Relaxed structures: GaSb/GaAs0.125Sb0.875 on GaAs0.375Sb0.625(001)

Each layer is strained to the substrate's lattice, and an alloy is one quasirandom cell.

Bulk GaAs0.125Sb0.875, strained in its (001) plane (GaAs0.125Sb0.875), relaxed in r2SCAN+rVV10:
{"group": "C2", "cell": {"a": 11.874, "b": 11.874, "c": 12.308, "beta": 90.0}, "sites": [["As", "4c", 0.1224, 0.1252, 0.1226], ["Ga", "2a", 0, 0.2399, 0], ["Ga", "2a", 0, 0.75, 0], ["Ga", "2b", 0, 0.2499, 0.5], ["Ga", "2b", 0, 0.7517, 0.5], ["Ga", "4c", 0.0008, 0.4989, 0.2482], ["Ga", "4c", 0.0053, 0.0055, 0.2428], ["Ga", "4c", 0.2431, 0.2451, 0.2412], ["Ga", "4c", 0.2438, 0.0055, 0.0069], ["Ga", "4c", 0.2491, 0.9991, 0.5019], ["Ga", "4c", 0.2499, 0.7502, 0.2502], ["Sb", "4c", 0.123, 0.1248, 0.6272], ["Sb", "4c", 0.1246, 0.8773, 0.3729], ["Sb", "4c", 0.1251, 0.3728, 0.3729], ["Sb", "4c", 0.1253, 0.3733, 0.8769], ["Sb", "4c", 0.1254, 0.8768, 0.8773], ["Sb", "4c", 0.1271, 0.6251, 0.6272], ["Sb", "4c", 0.1272, 0.6247, 0.1229]]}

A superlattice of the two layers (4 As, 48 Ga and 44 Sb atoms), relaxed in r2SCAN:
96
Lattice="8.3962 0 0 0 8.3962 0 0 0 37.2388" pbc="T T T"
Ga 4.194 0.095 0.722
Ga 4.169 4.098 0.683
Ga 0 0.007 0.82
Ga 0.032 4.193 0.772
Sb 2.122 0.021 2.338
Sb 6.271 0.024 2.331
Sb 2.123 4.175 2.332
Sb 6.277 4.177 2.277
Ga 2.1 2.098 3.921
Ga 6.296 2.114 3.901
Ga 2.127 6.296 3.877
Ga 6.268 6.285 3.854
Sb 8.39 6.293 5.416
Sb 4.203 2.103 5.477
Sb 8.391 2.103 5.472
Sb 4.203 6.292 5.469
Ga 4.199 4.2 7.041
Ga 8.394 4.213 7.021
Ga 4.201 8.393 7.035
Ga 8.392 8.381 7.016
Sb 2.094 4.202 8.597
Sb 6.301 4.201 8.599
Sb 2.094 8.392 8.598
Sb 6.301 8.391 8.599
Ga 2.096 2.102 10.168
Ga 6.299 2.099 10.164
Ga 2.098 6.293 10.172
Ga 6.298 6.296 10.168
Sb 4.202 2.103 11.739
Sb 8.392 2.104 11.737
Sb 4.202 6.291 11.737
Sb 8.392 6.291 11.737
Ga 4.214 4.202 13.321
Ga 8.38 4.199 13.316
Ga 0 8.395 13.292
Ga 4.198 8.391 13.299
Sb 2.095 4.203 14.863
Sb 6.301 4.204 14.922
Sb 2.094 8.391 14.858
Sb 6.301 8.39 14.861
Ga 2.1 2.098 16.412
Ga 2.083 6.297 16.434
Ga 6.298 2.067 16.454
Ga 6.31 6.329 16.48
Sb 0.022 2.072 17.999
Sb 4.178 2.076 17.995
Sb 4.175 6.326 18.001
Sb 0.021 6.321 18.058
Ga 4.195 4.2 19.509
Ga 4.102 0.005 19.611
Ga 0.003 4.167 19.554
Ga 0.103 0.031 19.653
As 2.124 0.031 21.108
Sb 6.28 0.023 21.098
Sb 2.121 4.183 21.091
Sb 6.275 4.171 21.091
Ga 2.105 6.395 22.526
Ga 2.188 2.02 22.621
Ga 6.296 6.296 22.605
Ga 6.193 2.095 22.701
Sb 0.01 2.085 24.133
As 4.176 2.079 24.136
Sb 0.02 6.312 24.125
Sb 4.182 6.31 24.124
Ga 4.196 0.088 25.615
Ga 4.181 4.104 25.59
Ga 8.393 0.001 25.697
Ga 0.017 4.196 25.677
Sb 2.115 0.015 27.216
Sb 6.277 0.013 27.216
Sb 2.12 4.181 27.216
Sb 6.279 4.184 27.213
Ga 2.101 2.098 28.787
Ga 6.298 2.085 28.801
Ga 2.114 6.296 28.763
Ga 6.285 6.309 28.787
Sb 0.015 2.08 30.352
Sb 4.186 2.082 30.354
Sb 0.018 6.313 30.357
Sb 4.184 6.318 30.353
Ga 0.003 4.179 31.896
Ga 4.199 4.202 31.871
Ga 0.097 0.017 31.975
Ga 4.111 0.002 31.956
As 2.12 0.023 33.434
Sb 6.287 0.017 33.444
Sb 2.116 4.187 33.438
Sb 6.282 4.176 33.445
Ga 2.103 6.401 34.868
Ga 2.188 2.01 34.952
Ga 6.196 2.091 35.047
Ga 6.3 6.298 34.961
Sb 0.017 2.077 36.475
As 4.17 2.075 36.469
Sb 0.027 6.321 36.479
Sb 4.176 6.315 36.47
